Relaxed structures from a DFT study of interstitial F in ZrO2 (P21/c)

They can include metastable forms and reference structures, such as a clean host or a free molecule. Learned potentials proposed many of the starting structures, and made any amorphous part.

A periodic cell (FO96Zr48, net moment 1 μB), relaxed in HSE06:
145
Lattice="-4.2917 -10.4497 -5.2508 4.2917 -10.4497 5.2508 -11.1685 5.2249 5.2802" pbc="T T T"
Zr -3.37 -10.225 -3.693
O -4.945 -9.103 -2.728
O -4.495 -11.793 -2.471
O -4.494 -6.561 -2.486
O -2.616 -14.785 -1.829
O -2.611 -9.553 -1.822
O -7.761 -9.525 -1.819
O -2.601 -4.286 -1.846
Zr -6.062 -10.67 -1.483
Zr -6.055 -5.439 -1.507
Zr -3.809 -13.292 -1.08
Zr -3.817 -8.054 -1.08
Zr -8.962 -8.05 -1.083
O -2.096 -17.424 -0.8
O -2.098 -12.172 -0.782
O -12.439 -6.929 -0.772
O -7.263 -6.922 -0.76
O -2.103 -6.933 -0.787
O -7.261 -12.154 -0.745
O -0.219 -19.648 -0.097
O -5.375 -14.415 -0.105
O -0.244 -14.432 -0.128
O -10.534 -9.17 -0.116
O -5.379 -9.17 -0.093
O -0.198 -9.214 -0.137
O -10.538 -3.949 -0.112
O -5.367 -3.944 -0.115
O -0.233 -3.942 -0.126
O -4.924 -11.722 0.146
O -10.099 -6.487 0.133
O -4.929 -6.49 0.144
O -3.046 -13.974 0.801
O -8.214 -8.72 0.826
O -3.034 -8.741 0.792
O -13.359 -3.51 0.822
O -8.202 -3.504 0.785
O -3.039 -3.537 0.808
Zr -1.342 -18.068 1.118
Zr -6.49 -12.847 1.124
Zr -1.348 -12.842 1.124
Zr -11.651 -7.615 1.106
Zr -6.508 -7.584 1.146
Zr -1.331 -7.618 1.108
Zr -11.649 -2.388 1.125
Zr -6.493 -2.39 1.123
Zr -1.351 -2.392 1.161
Zr 0.966 -10.25 1.443
Zr -4.249 -15.464 1.536
Zr 0.906 -15.448 1.523
Zr -9.394 -10.238 1.533
Zr -4.252 -10.217 1.542
Zr -9.404 -4.984 1.531
Zr 0.912 -5.002 1.524
Zr -4.238 0.213 1.543
Zr -4.254 -5.01 1.558
O -2.542 -16.597 1.849
O -2.556 -11.358 1.838
O -7.694 -6.075 1.846
O -7.683 -11.348 1.85
O -12.841 -6.13 1.87
O -2.532 -6.14 1.854
O -7.695 -0.906 1.864
O -2.558 -0.926 1.93
O -5.81 -14.342 2.52
O -0.652 -14.338 2.505
O -10.979 -9.113 2.515
O -5.825 -9.105 2.532
O -0.601 -9.134 2.46
O -10.982 -3.876 2.517
O -5.81 -3.876 2.531
O -0.646 -3.9 2.524
O -5.798 1.34 2.5
O -5.361 -17.018 2.761
O -10.518 -11.81 2.773
O -5.364 -11.793 2.77
O -0.245 -11.797 2.763
O -10.507 -6.573 2.772
O -5.366 -6.557 2.771
O -0.194 -6.59 2.753
O -10.518 -1.328 2.775
O -5.357 -1.338 2.775
O 1.734 -9.611 3.327
O -8.654 -14.791 3.437
O -3.471 -14.773 3.418
O -8.686 -9.634 3.439
O -3.468 -9.535 3.406
O -8.642 -4.258 3.391
O -3.461 -4.324 3.434
O -8.632 0.91 3.434
Zr -6.93 -15.898 3.737
Zr -6.929 -10.677 3.744
Zr -1.775 -10.676 3.725
Zr -1.755 -5.462 3.739
Zr -6.92 -0.221 3.744
Zr -12.089 -10.693 3.754
Zr -12.072 -5.458 3.753
Zr -6.988 -5.414 3.806
Zr -12.085 -0.207 3.754
Zr -9.881 -8.117 4.131
Zr 0.502 -8.106 4.117
Zr -9.826 -13.287 4.175
Zr -4.672 -13.283 4.162
Zr 0.494 -13.262 4.177
Zr -4.681 -8.04 4.158
O -7.989 -7.224 4.242
Zr -9.835 -2.801 4.168
Zr -4.664 -2.837 4.169
Zr -9.845 2.386 4.166
O -8.118 -12.185 4.475
O -2.971 -12.153 4.477
O -2.952 -6.946 4.471
O -8.117 -1.703 4.488
O 2.134 -12.068 4.655
O -1.064 -9.182 5.107
O -6.248 -9.178 5.163
O -6.205 -3.92 5.159
O -10.948 -11.738 5.414
O -5.797 -11.712 5.395
O -0.644 -11.72 5.403
O -10.933 -6.534 5.404
O -5.709 -6.534 5.394
O -0.615 -6.512 5.379
O -10.954 -1.256 5.401
O -5.789 -1.26 5.397
O -10.929 3.946 5.436
O -8.179 -5.688 5.605
O -9.063 -8.757 6.006
O -3.891 -8.758 6.04
O 1.284 -8.797 6
O -3.9 -3.523 6.071
O -9.127 -3.4 6.114
O -9.069 1.712 6.051
Zr -7.354 -7.631 6.282
Zr -2.197 -7.62 6.353
Zr -7.351 -2.386 6.383
Zr -5.103 -10.22 6.796
Zr -5.124 -5.008 6.789
O -8.555 -11.34 7.113
O -3.411 -6.142 7.11
O -8.539 -0.874 7.109
F -8.882 -6.684 7.568
O -6.663 -9.085 7.767
O -6.705 -3.898 7.785
O -6.347 -6.533 8.002
Zr -7.761 -5.451 9.129

A periodic cell (FO96Zr48, charge +1, net moment 2 μB), relaxed in HSE06:
145
Lattice="-4.2917 -10.4497 -5.2508 4.2917 -10.4497 5.2508 -11.1685 5.2249 5.2802" pbc="T T T"
Zr -3.391 -10.231 -3.716
O -4.952 -9.107 -2.739
O -4.498 -11.795 -2.494
O -4.498 -6.567 -2.497
O -2.611 -14.78 -1.848
O -2.619 -9.555 -1.831
O -7.771 -9.547 -1.826
O -2.627 -4.331 -1.827
Zr -6.064 -10.671 -1.514
Zr -6.058 -5.443 -1.521
Zr -3.81 -13.286 -1.096
Zr -3.825 -8.064 -1.094
Zr -8.944 -8.041 -1.083
O -2.1 -17.38 -0.791
O -7.269 -12.159 -0.776
O -2.104 -12.165 -0.787
O -12.408 -6.946 -0.766
O -7.251 -6.936 -0.773
O -2.126 -6.942 -0.785
O -0.223 -19.635 -0.112
O -5.379 -14.403 -0.114
O -0.231 -14.405 -0.127
O -10.525 -9.187 -0.116
O -5.39 -9.18 -0.109
O -0.207 -9.162 -0.14
O -10.531 -3.952 -0.101
O -0.224 -3.96 -0.125
O -5.397 -3.94 -0.096
O -4.933 -11.723 0.134
O -10.081 -6.496 0.148
O -4.928 -6.487 0.134
O -3.044 -13.963 0.793
O -8.208 -8.728 0.815
O -3.056 -8.745 0.796
O -13.351 -3.512 0.825
O -8.206 -3.504 0.803
O -3.047 -3.515 0.794
Zr -1.339 -18.064 1.106
Zr -6.495 -12.848 1.109
Zr -1.339 -12.833 1.108
Zr -11.656 -7.612 1.127
Zr -6.487 -7.612 1.12
Zr -1.356 -7.62 1.116
Zr -11.644 -2.392 1.128
Zr -6.473 -2.449 1.109
Zr -1.34 -2.393 1.106
Zr -4.241 -15.451 1.535
Zr 0.908 -15.452 1.531
Zr -9.396 -10.227 1.54
Zr -4.25 -10.234 1.535
Zr 0.913 -10.216 1.521
Zr -4.231 -5.01 1.54
Zr 0.887 -5.005 1.516
Zr -4.236 0.211 1.528
Zr -9.404 -5.009 1.553
O -7.535 -0.548 1.558
O -2.535 -16.574 1.847
O -2.538 -11.348 1.843
O -2.528 -0.894 1.837
O -7.704 -11.357 1.851
O -12.847 -6.127 1.865
O -7.683 -6.106 1.85
O -2.539 -6.133 1.858
O -5.813 -14.336 2.513
O -0.659 -14.329 2.512
O -10.969 -9.119 2.515
O -5.816 -9.112 2.52
O -0.653 -9.109 2.502
O -10.965 -3.864 2.53
O -5.777 -3.903 2.517
O -0.655 -3.886 2.503
O -5.814 1.354 2.537
O -5.336 -1.306 2.744
O -5.355 -17.018 2.763
O -10.518 -11.803 2.776
O -5.37 -11.798 2.762
O -0.199 -11.786 2.751
O -10.522 -6.575 2.77
O -5.361 -6.577 2.764
O -0.207 -6.567 2.763
O -10.493 -1.318 2.781
F -7.734 -2.103 2.977
O -8.621 -14.781 3.442
O -3.485 -14.786 3.427
O -8.645 -9.56 3.43
O -3.483 -9.556 3.43
O 1.688 -9.534 3.405
O -3.469 -4.323 3.434
O -8.632 0.904 3.38
O -8.693 -4.397 3.487
Zr -6.934 -10.677 3.732
Zr -1.771 -10.682 3.737
Zr -6.933 -5.446 3.748
Zr -1.768 -5.446 3.743
Zr -6.88 -0.128 3.719
Zr -6.914 -15.896 3.751
Zr -12.072 -10.658 3.771
Zr -12.081 -5.45 3.753
Zr -12.1 -0.231 3.771
Zr -9.817 -13.295 4.198
Zr -4.672 -13.288 4.157
Zr 0.476 -13.274 4.156
Zr -9.834 -8.059 4.172
Zr -4.675 -8.057 4.15
Zr 0.482 -8.058 4.156
Zr -9.842 -2.843 4.186
Zr -4.679 -2.826 4.154
Zr -9.826 2.393 4.179
O -8.117 -12.167 4.486
O -2.945 -12.205 4.451
O 2.187 -12.164 4.463
O -8.119 -6.953 4.476
O -2.972 -6.94 4.481
O -8.375 -1.32 4.891
O -6.267 -9.163 5.148
O -1.088 -9.183 5.142
O -6.276 -3.927 5.144
O -10.938 -11.716 5.407
O -5.789 -11.7 5.399
O -0.629 -11.729 5.379
O -10.945 -6.485 5.403
O -5.796 -6.48 5.393
O -0.64 -6.495 5.389
O -10.994 -1.277 5.416
O -5.836 -1.286 5.362
O -10.94 3.948 5.408
O -3.923 -8.744 6.05
O 1.247 -8.732 6.043
O -9.026 -3.519 6.035
O -9.077 -8.726 6.069
O -3.928 -3.509 6.052
O -9.058 1.697 6.054
Zr -7.381 -7.586 6.373
Zr -2.194 -7.609 6.359
Zr -7.298 -2.429 6.446
Zr -5.233 -10.162 6.764
Zr -5.093 -5.016 6.802
O -8.541 -11.341 7.115
O -8.554 -6.109 7.118
O -3.397 -6.133 7.106
O -8.582 -0.946 7.112
O -6.708 -9.08 7.78
O -6.656 -3.899 7.805
O -6.22 -6.563 8.029
Zr -7.783 -5.45 9.019

A periodic cell (FO96Zr48, charge -1), relaxed in HSE06:
145
Lattice="-4.2917 -10.4497 -5.2508 4.2917 -10.4497 5.2508 -11.1685 5.2249 5.2802" pbc="T T T"
Zr -3.272 -10.27 -3.714
O -4.899 -9.143 -2.766
O -4.555 -11.8 -2.477
O -4.485 -6.587 -2.5
O -2.563 -9.548 -1.856
O -2.608 -14.744 -1.847
O -7.77 -9.537 -1.836
O -2.612 -4.325 -1.832
Zr -6.072 -10.67 -1.52
Zr -6.055 -5.466 -1.517
Zr -3.795 -13.264 -1.088
Zr -9 -8.05 -1.077
Zr -3.801 -8.081 -1.115
O -12.288 -7.225 -0.995
O -2.107 -17.382 -0.786
O -7.266 -12.16 -0.774
O -7.253 -6.946 -0.777
O -2.102 -6.945 -0.791
O -2.182 -12.08 -0.577
O -0.229 -19.643 -0.149
O -5.365 -14.393 -0.127
O -0.235 -14.389 -0.13
O -10.521 -9.215 -0.1
O -5.366 -9.177 -0.13
O -0.225 -9.194 -0.105
O -5.365 -3.962 -0.109
O -0.24 -3.972 -0.133
O -10.452 -3.901 -0.126
O -10.025 -6.527 0.142
O -4.914 -6.502 0.13
O -4.941 -11.713 0.155
F -12.258 -5.402 0.463
O -3.039 -13.996 0.807
O -8.187 -8.75 0.803
O -3.029 -8.766 0.783
O -8.17 -3.523 0.813
O -3.037 -3.515 0.803
O -13.485 -3.336 0.899
Zr -1.316 -18.086 1.105
Zr -6.495 -12.837 1.122
Zr -6.494 -7.617 1.103
Zr -1.334 -7.624 1.107
Zr -11.73 -7.548 1.091
Zr -11.659 -2.396 1.127
Zr -6.484 -2.395 1.123
Zr -1.325 -2.381 1.113
Zr -1.353 -12.843 1.162
Zr -4.25 -15.463 1.548
Zr 0.914 -15.447 1.52
Zr -9.417 -10.212 1.537
Zr -4.242 -10.232 1.546
Zr 0.911 -10.228 1.539
Zr -9.412 -5 1.526
Zr -4.239 -5.008 1.536
Zr 0.902 -4.998 1.512
Zr -4.249 0.233 1.546
O -2.535 -6.138 1.848
O -7.676 -0.898 1.837
O -2.556 -0.904 1.839
O -2.53 -16.599 1.853
O -2.561 -11.372 1.93
O -7.696 -11.347 1.855
O -7.691 -6.128 1.851
O -13.107 -6.527 2.244
O -0.645 -14.351 2.523
O -5.807 -14.332 2.512
O -10.973 -9.067 2.506
O -5.803 -9.11 2.506
O -0.658 -9.109 2.519
O -10.982 -3.89 2.518
O -5.801 -3.89 2.52
O -0.652 -3.889 2.494
O -5.828 1.342 2.526
O -5.365 -17.012 2.77
O -10.524 -11.775 2.779
O -5.362 -11.788 2.772
O -0.203 -11.796 2.776
O -5.357 -6.57 2.762
O -0.203 -6.57 2.76
O -10.549 -6.53 2.764
O -10.526 -1.366 2.766
O -5.361 -1.345 2.775
O -8.664 -14.758 3.434
O -3.457 -14.774 3.424
O 1.675 -9.554 3.42
O -8.646 -9.55 3.437
O -3.477 -9.536 3.445
O -8.641 -4.333 3.428
O -3.472 -4.328 3.427
O -8.702 0.768 3.442
Zr -6.93 -10.674 3.741
Zr -6.929 -5.448 3.733
Zr -1.762 -5.444 3.739
Zr -6.981 -15.898 3.798
Zr -12.087 -10.655 3.752
Zr -1.767 -10.668 3.766
Zr -12.091 -5.514 3.812
Zr -12.075 -0.227 3.752
Zr -6.934 -0.231 3.752
Zr -9.82 2.349 4.126
Zr -9.852 -13.259 4.182
Zr -4.657 -13.284 4.157
Zr 0.489 -13.29 4.172
Zr -9.843 -8.057 4.159
Zr -4.676 -8.051 4.17
Zr 0.481 -8.058 4.167
Zr -9.842 -2.854 4.168
Zr -4.676 -2.834 4.169
O -8.116 -12.175 4.474
O -2.957 -12.154 4.502
O 2.203 -12.162 4.473
O -8.133 -6.934 4.475
O -2.969 -6.93 4.487
O -8.118 -1.749 4.475
O -6.248 -9.171 5.13
O -6.244 -3.96 5.14
O -1.088 -9.168 5.156
O -10.961 -11.693 5.397
O -5.796 -11.707 5.391
O -0.624 -11.717 5.396
O -10.945 -6.513 5.422
O -5.799 -6.491 5.387
O -0.639 -6.492 5.392
O -10.941 -1.283 5.405
O -5.797 -1.285 5.403
O -10.897 3.936 5.405
O 1.257 -8.741 6.044
O -9.062 1.674 6.009
O -9.072 -8.728 6.055
O -3.93 -8.715 6.086
O -9.067 -3.522 6.067
O -3.916 -3.501 6.054
Zr -7.358 -7.613 6.363
Zr -2.217 -7.593 6.395
Zr -7.365 -2.391 6.373
Zr -5.107 -10.248 6.781
Zr -5.114 -4.992 6.789
O -8.527 -11.301 7.098
O -8.553 -6.128 7.115
O -3.394 -6.071 7.09
O -8.561 -0.899 7.114
O -6.677 -9.106 7.757
O -6.688 -3.874 7.764
O -6.217 -6.567 8.014
Zr -7.77 -5.448 9.01

A periodic cell (FO96Zr48, charge +1, net moment 2 μB), relaxed in HSE06:
145
Lattice="-4.2917 -10.4497 -5.2508 4.2917 -10.4497 5.2508 -11.1685 5.2249 5.2802" pbc="T T T"
Zr -3.37 -10.225 -3.687
O -4.945 -9.104 -2.725
O -4.497 -11.8 -2.477
O -4.494 -6.571 -2.477
O -2.61 -14.784 -1.842
O -2.624 -9.557 -1.79
O -7.759 -9.52 -1.83
O -2.595 -4.307 -1.847
Zr -6.069 -10.675 -1.502
Zr -6.057 -5.436 -1.511
Zr -3.805 -13.304 -1.092
Zr -8.962 -8.044 -1.09
Zr -3.828 -8.045 -1.073
O -2.094 -17.42 -0.799
O -7.265 -12.157 -0.752
O -2.102 -12.172 -0.781
O -2.106 -6.957 -0.77
O -12.443 -6.916 -0.767
O -7.262 -6.917 -0.756
O -0.219 -19.647 -0.095
O -5.376 -14.422 -0.111
O -0.243 -14.431 -0.138
O -10.526 -9.164 -0.122
O -5.372 -9.189 -0.092
O -0.195 -9.209 -0.134
O -10.532 -3.945 -0.121
O -5.365 -3.945 -0.119
O -0.229 -3.944 -0.13
O -4.928 -11.739 0.13
O -10.098 -6.484 0.125
O -4.929 -6.498 0.151
O -3.043 -13.984 0.787
O -8.201 -8.724 0.819
O -13.358 -3.515 0.821
O -8.191 -3.498 0.762
O -3.03 -3.546 0.805
O -3.049 -8.749 0.893
Zr -1.341 -18.07 1.12
Zr -6.505 -12.86 1.114
Zr -1.35 -12.855 1.108
Zr -11.652 -7.61 1.102
Zr -6.515 -7.579 1.145
Zr -1.319 -7.619 1.121
Zr -11.654 -2.39 1.121
Zr -6.497 -2.378 1.122
Zr -1.34 -2.395 1.157
Zr 0.992 -10.249 1.419
Zr -4.25 -15.466 1.532
Zr 0.905 -15.457 1.516
Zr -4.285 -10.278 1.491
Zr -9.392 -10.235 1.525
Zr -9.411 -4.977 1.518
Zr 0.919 -5.001 1.516
Zr -4.232 0.217 1.542
Zr -4.255 -5.003 1.556
O -7.671 -11.344 1.848
O -7.705 -6.073 1.841
O -2.53 -6.135 1.85
O -2.546 -16.599 1.852
O -2.549 -11.366 1.854
O -12.845 -6.13 1.878
O -7.707 -0.916 1.873
O -2.559 -0.929 1.921
O -0.647 -14.352 2.498
O -5.809 -14.332 2.516
O -0.603 -9.153 2.467
O -10.973 -9.11 2.507
O -10.986 -3.873 2.513
O -5.815 -3.858 2.527
O -0.644 -3.909 2.52
O -5.798 1.348 2.488
O -5.771 -9.099 2.553
O -0.194 -6.6 2.748
O -5.361 -17.011 2.753
O -10.511 -11.806 2.769
O -5.342 -11.77 2.764
O -0.211 -11.828 2.751
O -10.504 -6.567 2.764
O -5.39 -6.525 2.773
O -10.516 -1.323 2.771
O -5.359 -1.326 2.764
O 1.733 -9.616 3.319
O -8.647 -14.784 3.425
O -3.461 -14.748 3.406
O -8.676 -9.621 3.43
O -3.382 -9.471 3.382
O -3.468 -4.326 3.432
O -8.644 -4.237 3.374
O -8.616 0.942 3.398
Zr -6.93 -15.902 3.731
Zr -12.084 -10.693 3.749
Zr -6.939 -10.673 3.744
Zr -1.646 -10.732 3.725
Zr -1.758 -5.459 3.727
Zr -6.922 -0.213 3.738
Zr -12.072 -5.456 3.754
Zr -7.015 -5.387 3.799
Zr -12.082 -0.218 3.756
Zr -9.885 -8.111 4.121
Zr 0.516 -8.105 4.115
Zr -9.829 -13.286 4.176
Zr -4.671 -13.276 4.156
Zr 0.521 -13.295 4.18
Zr -4.759 -7.948 4.186
O -7.988 -7.216 4.245
Zr -9.838 -2.788 4.165
Zr -4.672 -2.832 4.16
Zr -9.845 2.391 4.161
O -2.973 -6.956 4.448
O -8.122 -12.181 4.473
O -2.994 -12.065 4.479
O -8.123 -1.685 4.491
O 2.144 -12.079 4.65
O -1.043 -9.204 5.102
O -6.265 -9.165 5.167
O -6.208 -3.918 5.158
O -10.946 -11.739 5.414
O -5.803 -11.706 5.387
O -0.625 -11.738 5.389
O -10.933 -6.533 5.394
O -5.72 -6.529 5.399
O -0.633 -6.523 5.371
O -10.954 -1.257 5.397
O -5.785 -1.258 5.39
O -10.924 3.948 5.437
O -8.19 -5.679 5.601
O -9.07 -8.759 6.004
O -3.872 -8.811 5.952
O 1.291 -8.796 5.997
O -9.06 1.705 6.037
O -3.902 -3.527 6.065
O -9.122 -3.395 6.106
Zr -7.379 -7.635 6.294
Zr -2.197 -7.629 6.337
Zr -7.346 -2.377 6.38
Zr -5.112 -10.224 6.791
Zr -5.128 -4.998 6.8
O -8.558 -11.351 7.119
O -3.425 -6.169 7.102
O -8.538 -0.877 7.109
F -8.881 -6.687 7.566
O -6.667 -9.088 7.766
O -6.704 -3.893 7.788
O -6.351 -6.531 8
Zr -7.759 -5.449 9.133

A periodic cell (FO96Zr48, net moment 1 μB), relaxed in HSE06:
145
Lattice="-4.2917 -10.4497 -5.2508 4.2917 -10.4497 5.2508 -11.1685 5.2249 5.2802" pbc="T T T"
Zr -3.386 -10.228 -3.724
O -4.945 -9.103 -2.745
O -4.495 -11.791 -2.498
O -4.498 -6.564 -2.496
O -2.612 -14.765 -1.843
O -2.615 -9.557 -1.834
O -7.765 -9.54 -1.836
O -2.62 -4.328 -1.831
Zr -6.068 -10.669 -1.522
Zr -6.061 -5.44 -1.51
Zr -3.811 -13.278 -1.096
Zr -8.961 -8.054 -1.094
Zr -3.818 -8.06 -1.099
O -2.106 -17.374 -0.778
O -7.269 -12.158 -0.785
O -2.104 -12.156 -0.784
O -12.413 -6.94 -0.777
O -7.254 -6.941 -0.78
O -2.116 -6.942 -0.797
O -0.223 -19.632 -0.118
O -5.377 -14.395 -0.12
O -0.228 -14.399 -0.125
O -10.527 -9.198 -0.134
O -5.385 -9.179 -0.118
O -0.197 -9.161 -0.147
O -10.538 -3.959 -0.109
O -5.391 -3.95 -0.107
O -0.223 -3.954 -0.136
O -4.932 -11.717 0.13
O -10.085 -6.503 0.141
O -4.927 -6.494 0.131
O -3.046 -13.956 0.799
O -8.211 -8.731 0.807
O -3.054 -8.74 0.796
O -13.349 -3.509 0.822
O -8.242 -3.478 0.847
O -3.044 -3.506 0.789
Zr -1.343 -18.06 1.107
Zr -6.499 -12.842 1.102
Zr -1.337 -12.828 1.107
Zr -11.656 -7.625 1.111
Zr -6.491 -7.612 1.109
Zr -1.354 -7.609 1.108
Zr -11.629 -2.384 1.123
Zr -1.34 -2.385 1.096
Zr -6.543 -2.367 1.166
Zr -4.244 -15.45 1.536
Zr 0.912 -15.449 1.536
Zr -9.404 -10.23 1.523
Zr -4.25 -10.23 1.534
Zr 0.919 -10.216 1.514
Zr -9.413 -5.022 1.547
Zr -4.247 -4.993 1.527
Zr 0.893 -5.003 1.518
Zr -4.246 0.215 1.518
O -7.56 -0.626 1.625
O -2.536 -16.567 1.846
O -7.703 -11.352 1.84
O -2.538 -11.344 1.846
O -7.682 -6.102 1.834
O -2.536 -6.118 1.839
O -2.521 -0.883 1.826
O -12.847 -6.132 1.858
O -5.812 -14.327 2.509
O -0.659 -14.326 2.508
O -10.973 -9.126 2.507
O -5.816 -9.109 2.504
O -0.65 -9.105 2.493
O -10.975 -3.871 2.519
O -5.775 -3.902 2.51
O -0.65 -3.879 2.495
O -5.807 1.359 2.519
O -0.201 -11.783 2.748
O -5.295 -1.301 2.741
O -5.359 -17.014 2.76
O -10.517 -11.798 2.778
O -5.368 -11.794 2.756
O -10.53 -6.592 2.759
O -5.368 -6.567 2.756
O -0.207 -6.561 2.757
O -10.469 -1.338 2.774
F -7.577 -2.304 3.304
O -8.63 -14.775 3.437
O -3.495 -14.794 3.442
O -8.649 -9.565 3.421
O -3.493 -9.563 3.443
O 1.692 -9.527 3.393
O -3.47 -4.314 3.425
O -8.614 0.936 3.373
O -8.752 -4.479 3.501
Zr -6.92 -15.892 3.741
Zr -6.928 -10.671 3.731
Zr -1.78 -10.684 3.747
Zr -12.074 -5.449 3.745
Zr -6.94 -5.445 3.746
Zr -1.77 -5.435 3.729
Zr -6.914 -0.178 3.657
Zr -12.077 -10.659 3.773
Zr -12.075 -0.225 3.751
Zr -4.678 -8.039 4.147
Zr -4.696 -2.828 4.15
Zr -9.818 -13.291 4.196
Zr -4.677 -13.283 4.162
Zr 0.46 -13.278 4.162
Zr -9.827 -8.065 4.166
Zr 0.477 -8.053 4.15
Zr -9.82 -2.852 4.172
Zr -9.831 2.39 4.159
O -2.951 -12.214 4.449
O -2.956 -6.933 4.45
O -8.118 -12.161 4.484
O 2.182 -12.157 4.456
O -8.102 -6.982 4.462
O -8.411 -1.271 4.901
O -6.247 -9.179 5.128
O -1.09 -9.172 5.129
O -6.265 -3.95 5.157
O -10.94 -11.714 5.409
O -5.784 -11.713 5.382
O -0.638 -11.722 5.376
O -10.941 -6.484 5.398
O -5.802 -6.477 5.382
O -0.635 -6.484 5.383
O -10.988 -1.27 5.41
O -5.844 -1.299 5.366
O -10.94 3.953 5.398
O 1.247 -8.731 6.033
O -9.016 -3.513 6.024
O -3.928 -3.5 6.048
O -9.059 1.692 6.044
O -9.068 -8.735 6.064
O -3.967 -8.618 6.052
Zr -7.356 -7.616 6.368
Zr -2.206 -7.601 6.351
Zr -7.31 -2.403 6.446
Zr -5.098 -10.188 6.744
Zr -5.102 -5.006 6.791
O -8.537 -11.346 7.114
O -8.547 -6.118 7.103
O -3.383 -6.092 7.088
O -8.59 -0.945 7.16
O -6.679 -9.098 7.768
O -6.663 -3.887 7.799
O -6.218 -6.561 8.019
Zr -7.785 -5.45 9.006

A periodic cell (FO96Zr48, charge -1), relaxed in HSE06:
145
Lattice="-4.2917 -10.4497 -5.2508 4.2917 -10.4497 5.2508 -11.1685 5.2249 5.2802" pbc="T T T"
Zr -3.366 -10.224 -3.695
O -4.944 -9.102 -2.735
O -4.494 -11.789 -2.466
O -4.496 -6.564 -2.49
O -2.615 -14.78 -1.833
O -2.608 -9.556 -1.823
O -7.757 -9.513 -1.821
O -2.616 -4.308 -1.844
Zr -6.066 -10.67 -1.476
Zr -6.044 -5.432 -1.51
Zr -3.804 -13.29 -1.078
Zr -3.81 -8.053 -1.08
Zr -8.958 -8.04 -1.087
O -2.084 -17.437 -0.83
O -7.267 -12.16 -0.751
O -2.093 -12.163 -0.787
O -12.431 -6.93 -0.785
O -7.259 -6.913 -0.758
O -2.094 -6.948 -0.799
O -0.217 -19.658 -0.105
O -5.37 -14.417 -0.109
O -0.244 -14.438 -0.146
O -10.53 -9.167 -0.133
O -5.377 -9.166 -0.093
O -0.179 -9.23 -0.144
O -10.533 -3.95 -0.119
O -5.355 -3.931 -0.133
O -0.241 -3.933 -0.13
O -4.928 -11.723 0.145
O -10.092 -6.481 0.122
O -4.929 -6.484 0.147
O -3.038 -13.968 0.8
O -8.221 -8.704 0.834
O -3.031 -8.739 0.792
O -13.361 -3.508 0.817
O -8.211 -3.482 0.809
O -3.033 -3.533 0.802
Zr -1.344 -18.074 1.104
Zr -6.498 -12.854 1.115
Zr -1.324 -12.831 1.109
Zr -11.648 -7.612 1.094
Zr -1.309 -7.639 1.114
Zr -11.648 -2.386 1.115
Zr -6.486 -2.38 1.112
Zr -6.515 -7.569 1.16
Zr -1.352 -2.381 1.174
Zr -4.243 -15.461 1.528
Zr 0.898 -15.454 1.505
Zr -9.394 -10.248 1.518
Zr -4.251 -10.215 1.54
Zr -9.405 -4.985 1.53
Zr 0.912 -4.994 1.515
Zr -4.237 0.215 1.535
Zr -4.257 -5.002 1.558
O -2.54 -16.6 1.838
O -2.556 -11.354 1.823
O -7.673 -11.346 1.826
O -2.525 -6.146 1.849
O -7.687 -6.043 1.842
O -7.687 -0.883 1.841
O -12.837 -6.126 1.861
O -2.566 -0.927 1.956
O -5.805 -14.342 2.512
O -0.649 -14.339 2.484
O -10.969 -9.103 2.492
O -5.829 -9.104 2.524
O -0.621 -9.108 2.491
O -10.983 -3.864 2.505
O -5.805 -3.862 2.521
O -0.642 -3.896 2.527
O -5.792 1.347 2.491
O -5.357 -17.015 2.749
O -0.249 -11.799 2.744
O -10.504 -6.567 2.744
O -0.176 -6.576 2.742
O -10.519 -11.802 2.76
O -5.363 -11.796 2.767
O -5.374 -6.55 2.78
O -10.52 -1.315 2.764
O -5.354 -1.329 2.763
O 1.751 -9.644 3.294
O -8.65 -14.791 3.434
O -3.471 -14.778 3.42
O -8.71 -9.704 3.428
O -3.478 -9.537 3.406
O -3.454 -4.321 3.427
O -8.635 0.912 3.43
O -8.696 -4.323 3.463
Zr -6.93 -15.893 3.724
Zr -12.082 -10.683 3.742
Zr -6.927 -10.674 3.739
Zr -1.756 -10.66 3.698
Zr -12.055 -5.458 3.75
Zr -1.753 -5.467 3.727
Zr -12.09 -0.201 3.746
Zr -6.921 -0.214 3.724
Zr -7.057 -5.471 3.876
Zr -9.831 -8.118 4.096
Zr 0.499 -8.119 4.087
Zr -9.826 -13.284 4.165
Zr -4.664 -13.274 4.161
Zr 0.523 -13.239 4.156
Zr -4.699 -8.04 4.156
O -7.966 -7.282 4.174
Zr -9.848 -2.778 4.165
Zr -4.679 -2.848 4.158
Zr -9.851 2.391 4.157
O -8.101 -1.718 4.447
O -8.106 -12.201 4.46
O -2.962 -12.158 4.461
O -2.957 -6.943 4.465
O 2.115 -12.01 4.719
O -1.062 -9.178 5.109
O -6.24 -9.191 5.153
O -6.219 -3.924 5.156
O -10.947 -11.747 5.406
O -5.795 -11.715 5.391
O -0.639 -11.709 5.389
O -10.899 -6.556 5.369
O -5.732 -6.531 5.399
O -0.609 -6.512 5.364
O -5.792 -1.263 5.381
O -10.961 -1.24 5.385
O -10.926 3.941 5.443
O -8.173 -5.628 5.938
O -9.063 -8.793 5.966
O 1.293 -8.809 5.976
O -3.895 -8.743 6.04
O -9.073 1.726 6.048
O -3.911 -3.528 6.063
O -9.184 -3.278 6.122
Zr -7.428 -7.584 6.27
Zr -2.199 -7.614 6.341
Zr -7.359 -2.386 6.372
Zr -10.022 -5.072 6.651
Zr -5.118 -10.202 6.785
Zr -5.15 -5.008 6.789
O -8.558 -11.342 7.102
O -3.413 -6.132 7.098
O -8.517 -0.831 7.079
F -8.93 -6.942 7.693
O -6.67 -9.074 7.765
O -6.683 -3.863 7.799
O -6.33 -6.524 8.027
Zr -7.754 -5.457 9.12
